Relaxed structures from a DFT study of a free-standing (101) film of 8 cation layers cut from tetragonal (P42/nmc) Hf0.5Zr0.5O2; indexed on a 3.6 × 3.6 × 5.2 Å cell, Hf and Zr in alternate planes, with 4 H2O taken up on each face per 45 Å² cell

They can include metastable forms, forms that only their symmetry keeps from distorting, and reference structures, such as a clean host or a free molecule. Many lattices were held, and may come from another functional. Learned potentials proposed many of the starting structures, and made any amorphous part.

A film (16 H, 16 Hf, 72 O and 16 Zr atoms), relaxed in r2SCAN+rVV10:
120
Lattice="7.1594 0 0 3.5797 6.2971 0 0 0 41.9" pbc="T T F"
H 1.799 1.167 6.983
H 5.379 1.167 6.983
H 2.839 3.2 7.496
H 4.352 3.196 7.497
H 6.419 3.2 7.496
H 7.932 3.196 7.497
O 3.597 3.827 7.597
O 7.176 3.826 7.598
O 1.805 1.837 7.67
O 5.384 1.837 7.67
H 3.591 6.158 7.875
H 7.171 6.158 7.875
O 3.595 6.286 8.827
O 7.174 6.285 8.828
O 5.387 3.588 9.544
O 8.967 3.588 9.544
Zr 1.808 1.396 9.763
Zr 5.388 1.396 9.763
Hf 3.599 4.436 9.91
Hf 7.178 4.435 9.91
O 3.597 2.091 10.448
O 7.177 2.091 10.447
O 5.382 5.84 10.706
O 8.962 5.84 10.706
O 3.594 4.324 11.926
O 7.173 4.324 11.926
O 1.805 1.64 12.251
O 5.386 1.64 12.251
Hf 3.596 2.456 12.833
Hf 7.176 2.456 12.832
Zr 5.383 5.649 12.787
Zr 8.963 5.649 12.786
O 3.595 0.191 13.392
O 7.174 0.19 13.395
O 5.382 3.774 13.695
O 8.963 3.774 13.694
O 3.592 2.312 14.876
O 7.174 2.312 14.875
O 5.386 5.918 15.17
O 8.963 5.916 15.171
Hf 3.595 0.449 15.77
Hf 7.174 0.448 15.769
Zr 5.385 3.611 15.751
Zr 8.966 3.611 15.751
O 3.596 4.474 16.346
O 7.174 4.47 16.351
O 1.801 1.732 16.642
O 5.384 1.734 16.639
O 3.596 0.288 17.819
O 7.166 0.288 17.822
O 5.382 3.879 18.123
O 8.968 3.881 18.12
Zr 1.805 1.58 18.703
Zr 5.389 1.575 18.703
Hf 3.596 4.722 18.712
Hf 7.176 4.719 18.709
O 3.596 2.432 19.305
O 7.178 2.445 19.293
O 5.379 5.998 19.58
O 8.955 5.994 19.589
O 3.582 4.55 20.763
O 7.159 4.556 20.766
O 1.803 1.847 21.074
O 5.399 1.843 21.059
Hf 3.608 2.684 21.64
Zr 5.408 5.84 21.644
Hf 7.177 2.695 21.665
Zr 8.972 5.843 21.655
O 3.611 0.423 22.235
O 7.189 0.383 22.255
O 5.369 3.96 22.52
O 8.924 3.968 22.54
O 3.584 2.543 23.697
O 7.081 2.49 23.713
O 5.436 6.081 23.985
O 8.968 6.135 24.054
Hf 7.245 0.627 24.575
Hf 3.602 0.691 24.626
Zr 5.407 3.799 24.582
Zr 9.037 3.817 24.606
O 7.212 4.587 25.233
O 3.647 4.723 25.173
O 1.788 1.932 25.419
O 5.207 1.972 25.561
O 3.292 0.376 26.642
O 7.193 0.582 26.625
O 9.102 3.987 26.914
O 5.383 4.125 27.115
Zr 1.849 1.739 27.529
Hf 7.333 4.866 27.477
Zr 5.511 1.879 27.594
Hf 3.61 5.033 27.624
O 7.277 2.763 28.17
O 8.939 6.222 28.216
O 3.641 2.384 28.306
O 1.38 0.045 28.677
O 3.069 4.536 29.548
O 7.173 4.974 29.507
O 5.628 1.907 29.89
O 1.705 2.149 30.288
Zr 9 6.089 30.362
Hf 3.756 2.797 30.495
Hf 7.148 3.197 30.488
Zr 5.416 6.175 30.695
O 3.694 0.762 31.029
O 5.288 4.134 31.055
O 7.109 0.146 31.426
O 8.273 4.611 31.75
H 6.959 1.374 32.348
H 8.971 4.14 32.261
O 7.019 2.372 32.528
O 3.195 3.079 32.512
H 2.705 2.316 32.844
H 6.888 5.837 32.903
O 5.951 6.072 33.011
H 6.335 2.722 33.144
H 4.316 3.445 33.437
H 5.55 5.275 33.434
O 5.15 3.675 33.999
H 4.917 3.518 34.917

A film (16 H, 16 Hf, 72 O and 16 Zr atoms), relaxed in r2SCAN+rVV10:
120
Lattice="7.1594 0 0 3.5797 6.2971 0 0 0 42" pbc="T T F"
H 1.805 1.146 6.982
H 5.384 1.146 6.982
H 2.841 3.184 7.489
H 4.354 3.182 7.49
H 6.421 3.183 7.489
H 7.934 3.181 7.49
O 3.598 3.812 7.587
O 7.178 3.811 7.588
O 1.808 1.818 7.667
O 5.387 1.818 7.667
H 3.596 6.13 7.871
H 7.175 6.13 7.872
O 3.597 6.264 8.823
O 7.177 6.264 8.824
O 5.388 3.569 9.54
O 8.969 3.569 9.541
Zr 1.81 1.377 9.756
Zr 5.39 1.378 9.756
Hf 3.599 4.416 9.911
Hf 7.178 4.415 9.911
O 3.599 2.07 10.445
O 7.179 2.071 10.442
O 5.386 5.822 10.705
O 8.966 5.822 10.705
O 3.596 4.304 11.926
O 7.175 4.304 11.926
O 1.808 1.623 12.255
O 5.39 1.624 12.255
Hf 3.599 2.437 12.838
Hf 7.179 2.438 12.838
Zr 5.388 5.632 12.785
Zr 8.967 5.632 12.785
O 3.598 0.173 13.392
O 7.178 0.17 13.397
O 5.384 3.759 13.701
O 8.964 3.76 13.7
O 3.592 2.294 14.881
O 7.176 2.294 14.88
O 5.39 5.905 15.179
O 8.965 5.903 15.18
Hf 3.598 0.434 15.781
Hf 7.177 0.432 15.779
Zr 5.387 3.599 15.757
Zr 8.969 3.598 15.757
O 3.599 4.459 16.352
O 7.177 4.453 16.36
O 1.801 1.721 16.654
O 5.383 1.724 16.651
O 3.592 0.272 17.83
O 7.165 0.274 17.832
O 5.384 3.871 18.139
O 8.974 3.871 18.133
Zr 1.809 1.571 18.715
Zr 5.397 1.566 18.715
Hf 3.599 4.712 18.731
Hf 7.181 4.705 18.721
O 3.602 2.416 19.322
O 7.184 2.436 19.303
O 5.367 5.993 19.602
O 8.954 5.987 19.604
O 3.56 4.535 20.782
O 7.155 4.55 20.777
O 1.804 1.849 21.102
O 5.412 1.834 21.075
Hf 3.623 2.668 21.657
Hf 7.182 2.696 21.694
Zr 5.421 5.841 21.665
Zr 8.979 5.837 21.669
O 3.623 0.424 22.245
O 7.196 0.362 22.288
O 5.366 3.958 22.531
O 8.883 3.978 22.582
O 3.575 2.55 23.71
O 7.033 2.468 23.737
O 5.461 6.075 24.005
O 8.965 6.144 24.113
Hf 7.27 0.614 24.596
Zr 5.416 3.797 24.596
Zr 9.049 3.84 24.64
Hf 3.606 0.711 24.675
O 3.664 4.735 25.192
O 7.21 4.552 25.293
O 1.779 1.944 25.431
O 5.137 2.011 25.625
O 7.17 0.597 26.645
O 3.241 0.357 26.671
O 9.126 4.007 26.946
O 5.365 4.147 27.202
Zr 1.847 1.767 27.547
Hf 7.334 4.86 27.529
Zr 5.513 1.924 27.644
Hf 3.607 5.069 27.66
O 7.287 2.783 28.143
O 8.904 6.245 28.235
O 3.625 2.381 28.373
O 1.351 0.094 28.726
O 3.06 4.585 29.596
O 7.165 4.988 29.581
O 5.65 1.928 29.932
O 1.684 2.168 30.365
Zr 8.949 6.113 30.351
Hf 3.752 2.846 30.543
Hf 7.138 3.207 30.704
Zr 5.477 6.212 30.702
O 3.702 0.803 31.052
O 5.253 4.198 31.084
O 7.1 0.132 31.529
O 8.302 4.687 31.814
H 7 0.928 32.152
H 9.011 4.233 32.326
O 3.198 3.117 32.547
O 6.916 2.408 32.554
H 2.676 2.382 32.893
H 6.847 6.027 33.01
O 5.895 6.214 33.018
H 6.374 2.831 33.237
H 4.283 3.628 33.526
H 5.486 5.432 33.48
O 5.042 3.963 34.114
H 4.719 3.929 35.018

A film (16 H, 16 Hf, 72 O and 16 Zr atoms), relaxed in r2SCAN+rVV10:
120
Lattice="7.1594 0 0 3.5797 6.2971 0 0 0 42.3" pbc="T T F"
O 7.64 3.303 6.981
H 5.284 0.979 7.229
H 6.799 2.855 7.216
H 7.588 4.179 7.388
H 2.724 3.421 7.525
H 1.506 1.831 7.593
H 4.238 3.001 7.669
O 5.432 1.728 7.815
O 3.586 3.728 7.84
O 1.893 1.156 8.177
H 3.262 0.058 8.319
H 3.928 6.292 8.385
O 7.524 5.925 8.876
O 10.648 6.161 9.243
O 5.466 3.586 9.632
Zr 5.365 1.277 9.85
O 8.879 3.514 9.789
Hf 3.601 4.232 10.119
Zr 1.69 1.387 10.21
Hf 7.164 4.443 10.338
O 3.623 2.039 10.551
O 7.038 2.047 10.85
O 5.577 5.808 11.026
O 8.827 5.837 11.064
O 3.652 4.252 12.135
O 7.184 4.272 12.36
O 1.802 1.677 12.529
O 5.308 1.589 12.747
Zr 5.371 5.601 13.114
Zr 8.903 5.675 13.11
Hf 7.112 2.374 13.17
Hf 3.556 2.486 13.258
O 7.177 0.155 13.673
O 3.523 0.171 13.786
O 5.309 3.775 14.068
O 9.089 3.804 14.064
O 7.192 2.305 15.202
O 3.585 2.299 15.29
O 8.947 5.94 15.535
O 5.344 5.908 15.56
Hf 3.56 0.422 16.138
Zr 5.352 3.623 16.132
Zr 8.954 3.616 16.106
Hf 7.147 0.46 16.165
O 3.569 4.48 16.736
O 7.16 4.467 16.703
O 1.767 1.74 17.02
O 5.421 1.752 17.021
O 3.591 0.293 18.186
O 7.157 0.29 18.211
O 5.369 3.897 18.497
O 8.948 3.889 18.503
Zr 1.79 1.593 19.078
Zr 5.381 1.584 19.081
Hf 3.576 4.723 19.095
Hf 7.161 4.729 19.095
O 3.586 2.439 19.679
O 7.165 2.455 19.676
O 5.375 6.013 19.965
O 8.941 6.005 19.972
O 3.566 4.557 21.146
O 7.148 4.566 21.148
O 5.389 1.853 21.443
O 1.793 1.862 21.461
Hf 3.601 2.691 22.023
Zr 5.403 5.853 22.029
Zr 8.964 5.854 22.039
Hf 7.166 2.706 22.053
O 3.605 0.435 22.62
O 7.181 0.389 22.641
O 5.36 3.973 22.904
O 8.9 3.985 22.933
O 7.055 2.494 24.1
O 3.572 2.559 24.078
O 5.434 6.092 24.373
O 8.959 6.151 24.452
Hf 7.244 0.635 24.962
Hf 3.594 0.711 25.019
Zr 5.401 3.811 24.969
Zr 9.033 3.837 24.996
O 7.202 4.587 25.631
O 3.643 4.739 25.562
O 1.777 1.948 25.802
O 5.172 1.997 25.963
O 3.268 0.382 27.03
O 7.177 0.604 27.012
O 9.097 4.003 27.305
O 5.37 4.142 27.525
Zr 1.838 1.757 27.916
Hf 7.326 4.881 27.872
Zr 5.5 1.902 27.993
Hf 3.599 5.057 28.019
O 7.271 2.781 28.567
O 8.925 6.242 28.607
O 3.625 2.386 28.708
O 1.36 0.073 29.074
O 3.054 4.552 29.939
O 7.159 4.996 29.901
O 5.615 1.928 30.286
O 1.691 2.169 30.701
Zr 8.986 6.11 30.756
Hf 3.741 2.817 30.893
Hf 7.135 3.219 30.886
Zr 5.403 6.199 31.092
O 3.683 0.782 31.429
O 5.274 4.156 31.451
O 7.094 0.164 31.82
O 8.262 4.631 32.145
H 6.942 1.395 32.748
H 8.96 4.162 32.657
O 7.001 2.393 32.926
O 3.186 3.101 32.914
H 2.694 2.339 33.245
H 6.873 5.869 33.307
O 5.933 6.097 33.414
H 6.318 2.741 33.544
H 4.305 3.465 33.839
H 5.537 5.298 33.836
O 5.139 3.695 34.401
H 4.907 3.535 35.319

A film (16 H, 16 Hf, 72 O and 16 Zr atoms), relaxed in r2SCAN+rVV10:
120
Lattice="7.1594 0 0 3.5797 6.2971 0 0 0 40.5" pbc="T T F"
H 1.806 1.157 6.983
H 5.385 1.157 6.983
H 2.843 3.195 7.49
H 4.356 3.192 7.491
H 6.423 3.194 7.49
H 7.936 3.191 7.491
O 3.601 3.822 7.589
O 7.18 3.821 7.59
O 1.81 1.829 7.668
O 5.389 1.829 7.668
H 3.597 6.144 7.873
H 7.176 6.144 7.873
O 3.598 6.276 8.825
O 7.178 6.276 8.825
O 5.391 3.581 9.541
O 8.971 3.581 9.541
Zr 1.812 1.389 9.757
Zr 5.392 1.389 9.757
Hf 3.601 4.428 9.911
Hf 7.181 4.427 9.911
O 3.601 2.083 10.445
O 7.181 2.084 10.443
O 5.387 5.834 10.706
O 8.967 5.834 10.706
O 3.599 4.316 11.926
O 7.178 4.316 11.926
O 1.81 1.635 12.254
O 5.391 1.635 12.254
Hf 3.601 2.448 12.837
Hf 7.181 2.449 12.837
Zr 5.389 5.643 12.785
Zr 8.969 5.643 12.785
O 3.599 0.184 13.393
O 7.179 0.182 13.396
O 5.387 3.77 13.7
O 8.967 3.77 13.7
O 3.598 2.305 14.88
O 7.178 2.305 14.88
O 5.391 5.914 15.178
O 8.967 5.914 15.178
Hf 3.599 0.444 15.78
Hf 7.179 0.442 15.779
Zr 5.389 3.609 15.756
Zr 8.969 3.608 15.756
O 3.599 4.469 16.351
O 7.179 4.464 16.359
O 1.807 1.732 16.651
O 5.388 1.732 16.651
O 3.598 0.283 17.83
O 7.177 0.283 17.831
O 5.385 3.88 18.135
O 8.973 3.879 18.136
Zr 1.808 1.58 18.715
Zr 5.39 1.578 18.714
Hf 3.599 4.72 18.73
Hf 7.179 4.715 18.722
O 3.6 2.429 19.322
O 7.178 2.441 19.302
O 5.385 5.999 19.599
O 8.966 5.998 19.601
O 3.595 4.551 20.783
O 7.171 4.55 20.778
O 5.402 1.848 21.089
O 1.799 1.851 21.085
Hf 3.601 2.679 21.671
Hf 7.181 2.698 21.685
Zr 5.398 5.844 21.66
Zr 8.97 5.852 21.665
O 3.601 0.416 22.228
O 7.187 0.392 22.289
O 8.95 3.973 22.549
O 5.387 3.968 22.553
O 3.568 2.507 23.721
O 7.168 2.521 23.743
O 5.426 6.12 24.04
O 8.95 6.139 24.031
Hf 7.193 0.632 24.605
Zr 5.409 3.844 24.615
Zr 8.991 3.813 24.602
Hf 3.608 0.677 24.665
O 3.608 4.698 25.102
O 7.21 4.662 25.262
O 1.803 1.935 25.517
O 5.324 1.971 25.508
O 7.076 0.44 26.656
O 3.57 0.493 26.737
O 9.069 4.114 27
O 5.357 4.206 26.977
Zr 5.446 1.766 27.532
Zr 1.873 1.864 27.57
Hf 7.228 4.864 27.581
Hf 3.631 4.982 27.676
O 7.201 2.704 27.831
O 3.688 2.672 28.227
O 1.646 0.052 28.547
O 8.929 6.184 28.522
O 6.898 4.609 29.615
O 3.568 4.793 29.804
O 5.585 2.122 29.902
O 1.789 2.505 29.885
Hf 3.73 2.833 30.433
Zr 5.459 5.976 30.522
Zr 9.107 6.279 30.543
O 3.582 0.738 30.718
Hf 7.274 2.936 30.837
O 7.338 0.744 31.041
O 5.409 4.052 31.61
O 8.451 4.637 31.715
H 9.133 4.312 32.328
O 3.291 2.907 32.489
H 5.117 4.141 32.524
O 5.278 1.006 32.767
H 4.561 1.683 32.818
H 2.448 2.525 32.77
O 1.927 0.111 32.935
O 7.553 2.431 32.907
H 6.11 1.475 33.019
H 1.352 0.902 33.075
H 2.818 0.342 33.225
H 7.562 3.175 33.517

A film (16 H, 16 Hf, 72 O and 16 Zr atoms), relaxed in r2SCAN+rVV10:
120
Lattice="7.1594 0 0 3.5797 6.2971 0 0 0 40.4" pbc="T T F"
H 1.789 1.176 7.012
H 5.369 1.176 7.012
H 2.825 3.21 7.521
H 4.338 3.208 7.522
H 6.404 3.21 7.521
H 7.917 3.208 7.522
O 3.582 3.838 7.621
O 7.161 3.838 7.621
O 1.791 1.847 7.698
O 5.371 1.847 7.697
H 3.579 6.166 7.901
H 7.159 6.166 7.901
O 3.58 6.295 8.854
O 7.16 6.295 8.854
O 5.372 3.598 9.571
O 8.951 3.598 9.571
Zr 1.792 1.407 9.789
Zr 5.371 1.407 9.789
Hf 3.582 4.446 9.938
Hf 7.162 4.446 9.938
O 3.581 2.101 10.474
O 7.161 2.101 10.474
O 5.369 5.851 10.733
O 8.949 5.851 10.733
O 3.58 4.334 11.953
O 7.16 4.334 11.953
O 1.791 1.651 12.281
O 5.371 1.651 12.281
Zr 5.37 5.66 12.812
Zr 8.95 5.66 12.812
Hf 3.581 2.467 12.863
Hf 7.161 2.467 12.863
O 3.581 0.2 13.421
O 7.16 0.2 13.421
O 5.37 3.786 13.724
O 8.95 3.786 13.724
O 3.58 2.323 14.905
O 7.16 2.323 14.905
O 5.371 5.93 15.203
O 8.95 5.93 15.203
Hf 3.581 0.46 15.802
Hf 7.16 0.46 15.802
Zr 5.37 3.624 15.781
Zr 8.95 3.624 15.781
O 3.58 4.483 16.38
O 7.16 4.483 16.38
O 1.79 1.747 16.673
O 5.37 1.747 16.673
O 3.58 0.3 17.853
O 7.16 0.3 17.853
O 5.37 3.893 18.154
O 8.95 3.893 18.154
Zr 1.79 1.592 18.735
Zr 5.37 1.592 18.735
Hf 3.58 4.733 18.744
Hf 7.16 4.733 18.744
O 3.58 2.451 19.332
O 7.16 2.451 19.332
O 5.37 6.011 19.618
O 8.949 6.011 19.618
O 3.58 4.565 20.798
O 7.16 4.565 20.798
O 1.79 1.859 21.103
O 5.37 1.859 21.103
Hf 3.58 2.702 21.691
Hf 7.16 2.702 21.691
Zr 5.37 5.858 21.682
Zr 8.949 5.858 21.682
O 3.58 0.416 22.28
O 7.159 0.416 22.279
O 5.369 3.979 22.564
O 8.949 3.979 22.564
O 3.58 2.532 23.745
O 7.16 2.531 23.745
O 5.369 6.125 24.054
O 8.949 6.125 24.054
Hf 3.58 0.668 24.646
Hf 7.159 0.669 24.646
Zr 5.369 3.833 24.624
Zr 8.949 3.833 24.624
O 3.579 4.678 25.229
O 7.159 4.679 25.227
O 1.79 1.954 25.512
O 5.37 1.954 25.512
O 3.58 0.491 26.696
O 7.16 0.491 26.696
O 5.37 4.113 27.007
O 8.948 4.113 27.007
Zr 1.789 1.826 27.563
Zr 5.369 1.826 27.563
Hf 3.579 4.926 27.614
Hf 7.159 4.928 27.614
O 3.579 2.667 28.133
O 7.159 2.665 28.138
O 5.37 6.236 28.469
O 8.949 6.236 28.469
O 3.58 4.725 29.688
O 7.16 4.727 29.688
O 1.79 2.211 29.955
O 5.367 2.211 29.955
Zr 5.368 6.142 30.488
Zr 8.948 6.142 30.488
Hf 3.579 2.889 30.644
Hf 7.158 2.889 30.639
O 3.579 0.713 30.856
O 7.158 0.713 30.853
O 5.369 4.264 31.578
O 8.95 4.264 31.578
H 5.37 4.386 32.531
H 8.949 4.386 32.531
O 3.579 2.456 32.71
O 7.159 2.456 32.706
O 1.787 0.454 32.844
O 5.37 0.454 32.844
H 1.033 1.087 32.923
H 2.543 1.084 32.925
H 4.615 1.085 32.925
H 6.125 1.086 32.924
H 3.581 3.134 33.388
H 7.16 3.135 33.384

A film (16 H, 16 Hf, 72 O and 16 Zr atoms), relaxed in r2SCAN+rVV10:
120
Lattice="7.1594 0 0 3.5797 6.2971 0 0 0 41.4" pbc="T T F"
H 3.279 5.256 7.024
O 3.534 6.19 7.022
H 6.307 0.425 7.218
H 1.457 0.95 7.817
H 6.103 2.4 8.108
H 4.226 3.037 8.085
O 5.513 1.649 8.247
H 2.718 2.844 8.21
O 3.414 3.562 8.248
O 2.002 1.356 8.505
H 3.356 0.111 8.723
H 3.685 6.167 8.688
O 7.549 5.995 9.362
O 3.613 6.182 9.678
O 5.425 3.638 10.034
O 8.804 3.505 10.185
Zr 5.33 1.273 10.3
Hf 3.511 4.231 10.531
Zr 1.636 1.369 10.563
Hf 7.116 4.469 10.743
O 3.572 2.054 10.902
O 7.006 2.037 11.259
O 8.897 5.787 11.468
O 5.622 5.861 11.477
O 3.689 4.232 12.532
O 7.184 4.272 12.768
O 1.773 1.709 12.934
O 5.257 1.586 13.093
Zr 5.343 5.601 13.524
Zr 8.87 5.675 13.518
Hf 7.061 2.365 13.556
Hf 3.52 2.486 13.673
O 7.144 0.163 14.054
O 3.5 0.178 14.201
O 5.317 3.759 14.475
O 9.122 3.836 14.483
O 7.203 2.304 15.593
O 3.581 2.3 15.707
O 8.928 5.959 15.95
O 5.311 5.911 15.957
Hf 3.527 0.419 16.543
Zr 5.331 3.63 16.538
Zr 8.934 3.623 16.514
Hf 7.124 0.475 16.581
O 7.139 4.478 17.096
O 3.55 4.482 17.155
O 1.759 1.745 17.429
O 5.436 1.77 17.437
O 3.587 0.301 18.593
O 7.157 0.297 18.625
O 5.359 3.911 18.911
O 8.919 3.897 18.914
Zr 1.772 1.604 19.488
Zr 5.357 1.599 19.49
Hf 3.555 4.725 19.499
Hf 7.141 4.745 19.517
O 3.566 2.462 20.07
O 7.142 2.452 20.105
O 5.383 6.026 20.38
O 8.937 6.019 20.381
O 3.582 4.572 21.554
O 7.156 4.572 21.566
O 1.788 1.877 21.867
O 5.341 1.872 21.868
Zr 5.347 5.869 22.437
Zr 8.933 5.876 22.445
Hf 3.564 2.722 22.468
Hf 7.143 2.699 22.452
O 7.144 0.439 23.005
O 3.559 0.416 23.068
O 5.362 3.994 23.335
O 8.963 4 23.332
O 3.583 2.545 24.525
O 7.181 2.532 24.5
O 5.322 6.144 24.821
O 8.956 6.164 24.816
Hf 3.552 0.657 25.384
Zr 8.918 3.841 25.385
Zr 5.339 3.871 25.397
Hf 7.14 0.702 25.451
O 7.14 4.721 25.894
O 3.539 4.687 26.043
O 1.782 1.963 26.297
O 5.431 1.998 26.291
O 3.663 0.474 27.431
O 7.186 0.516 27.52
O 8.843 4.137 27.786
O 5.391 4.226 27.767
Zr 5.308 1.805 28.311
Zr 1.721 1.889 28.35
Hf 3.523 4.889 28.374
Hf 7.12 5.014 28.452
O 3.55 2.728 28.626
O 7.066 2.692 29.02
O 1.952 0.083 29.331
O 8.965 6.219 29.282
O 3.836 4.639 30.405
O 7.203 4.814 30.58
O 5.167 2.151 30.713
O 1.807 2.531 30.709
Hf 7.023 2.86 31.231
Zr 5.281 6.05 31.316
Zr 8.784 6.278 31.302
O 7.129 0.756 31.449
Hf 3.5 2.968 31.647
O 3.424 0.774 31.821
O 5.364 4.149 32.389
O 9.386 4.617 32.548
O 7.422 2.68 33.292
H 5.63 4.124 33.315
H 9.607 5.014 33.399
O 1.524 0.389 33.618
O 5.437 0.79 33.6
H 0.982 1.232 33.553
H 8.103 3.287 33.605
H 6.208 1.371 33.739
O 3.487 2.495 33.706
H 2.393 0.773 33.832
H 4.656 1.393 33.783
H 3.543 3.178 34.378
